Relaxed point defects in Ca6Sn2O (Fm-3m)

Each is one defect in a periodic cell, named by the atoms that it adds and removes. Nearby atoms may have rearranged, and its site needn't be the most stable one. Unless it was free, the lattice is the bulk crystal's, which may come from another functional.

Te in place of one Sn atom (Ca78O13Sn25Te, charge +2), relaxed in r2SCAN:
117
Lattice="14.7463 0 -4.9154 4.9154 -14.7463 0 0 4.9154 -14.7463" pbc="T T T"
Ca 14.779 -4.913 -17.258
Ca 9.849 0.003 -17.262
Ca 14.732 -9.832 -17.153
Sn 12.306 -7.374 -17.206
Sn 17.249 -7.37 -17.2
Sn 12.285 -2.452 -17.205
Ca 14.726 0.007 -17.151
Sn 12.293 2.458 -17.209
Ca 7.31 -9.878 -14.832
Ca 17.136 -9.823 -14.751
Ca 4.825 -7.436 -14.815
Ca 9.922 -7.309 -14.818
Ca 7.436 -4.87 -14.798
Ca 12.252 -4.877 -14.787
Ca 9.83 -2.497 -14.767
Ca 4.926 -2.391 -14.758
Ca 7.322 0.011 -14.775
Ca 4.907 2.389 -14.757
Ca 12.355 -9.864 -14.736
O 4.924 -9.823 -14.737
O 14.745 -9.833 -14.744
Ca 14.725 -7.43 -14.744
O 9.823 -4.924 -14.739
Ca 17.24 -4.918 -14.705
Ca 14.767 -2.394 -14.743
Ca 2.51 -0.013 -14.732
O 4.916 -0.001 -14.748
Ca 12.343 -0.017 -14.726
O 14.746 0.006 -14.744
Ca 14.711 2.394 -14.731
Ca 9.849 2.505 -14.747
Ca 9.919 -4.847 -12.351
Ca 4.865 -9.901 -12.349
Ca 14.756 -9.839 -12.337
Te 7.385 -7.377 -12.295
Sn 12.231 -7.374 -12.287
Sn 17.196 -7.373 -12.293
Sn 7.369 -2.508 -12.29
Sn 12.293 -2.459 -12.291
Sn 2.46 -2.445 -12.289
Ca 4.938 -0.005 -12.342
Ca 14.765 -0.005 -12.334
Sn 7.373 2.444 -12.288
Sn 2.452 2.51 -12.285
Sn 12.283 2.46 -12.286
Ca 9.875 -9.899 -12.227
Ca 14.716 -4.91 -12.231
Ca 4.824 -4.842 -12.227
Ca 9.807 0.001 -12.238
Ca 12.232 0.021 -9.856
Ca 14.727 -12.347 -9.831
Ca 17.249 -9.853 -9.813
O 9.822 -9.824 -9.838
Ca 12.248 -9.832 -9.83
Ca 9.881 -7.437 -9.759
Ca 4.863 -7.31 -9.761
Ca 14.763 -7.32 -9.832
O 4.922 -4.923 -9.838
Ca 12.353 -4.925 -9.799
O 14.742 -4.917 -9.829
Ca 7.308 -4.826 -9.779
Ca 4.872 -2.493 -9.812
Ca 14.728 -2.512 -9.829
Ca 9.863 -2.392 -9.823
Ca 2.399 0.034 -9.845
Ca 7.43 -0.03 -9.807
O 9.83 -0.003 -9.832
Ca 4.957 2.494 -9.812
Ca 7.437 -9.922 -9.738
Sn 7.377 -12.292 -7.359
Sn 12.287 -12.29 -7.368
Sn 17.208 -12.293 -7.376
Ca 9.868 -9.856 -7.405
Sn 7.364 -7.372 -7.422
Sn 12.289 -7.376 -7.375
Sn 17.2 -7.371 -7.371
Ca 4.912 -4.894 -7.41
Ca 14.767 -4.924 -7.425
Sn 2.449 -2.453 -7.367
Sn 7.375 -2.459 -7.376
Sn 12.281 -2.458 -7.372
Ca 9.849 0.002 -7.426
Ca 4.882 -9.843 -7.307
Ca 14.727 -9.827 -7.32
Ca 9.819 -4.9 -7.309
Ca 4.892 0.002 -7.311
Ca 14.706 -0.016 -7.334
Ca 9.814 -12.347 -4.901
Ca 4.931 -12.237 -4.905
Ca 14.774 -12.233 -4.916
Ca 12.351 -9.851 -4.895
O 4.913 -9.831 -4.915
Ca 7.316 -9.809 -4.935
O 14.751 -9.829 -4.914
Ca 17.139 -9.795 -4.948
Ca 4.885 -7.425 -4.925
Ca 14.719 -7.422 -4.915
Ca 9.856 -7.315 -4.924
Ca 2.397 -4.895 -4.929
Ca 7.425 -4.937 -4.9
O 9.828 -4.915 -4.918
Ca 12.233 -4.896 -4.929
Ca 9.803 -2.512 -4.913
Ca 4.936 -2.402 -4.912
Ca 14.75 -2.419 -4.934
Ca 2.511 -0.02 -4.887
O 4.916 0 -4.909
Ca 7.324 0.02 -4.939
Ca 12.327 -0.039 -4.912
Ca 4.923 -9.818 -2.523
Sn 7.379 -7.378 -2.471
Sn 2.458 -2.46 -2.456
Sn 7.369 -2.456 -2.455
Ca 4.95 -0.018 -2.518
Sn 7.37 -12.286 -2.405
Ca 9.829 -9.807 -2.424
Ca 4.894 -4.916 -2.414
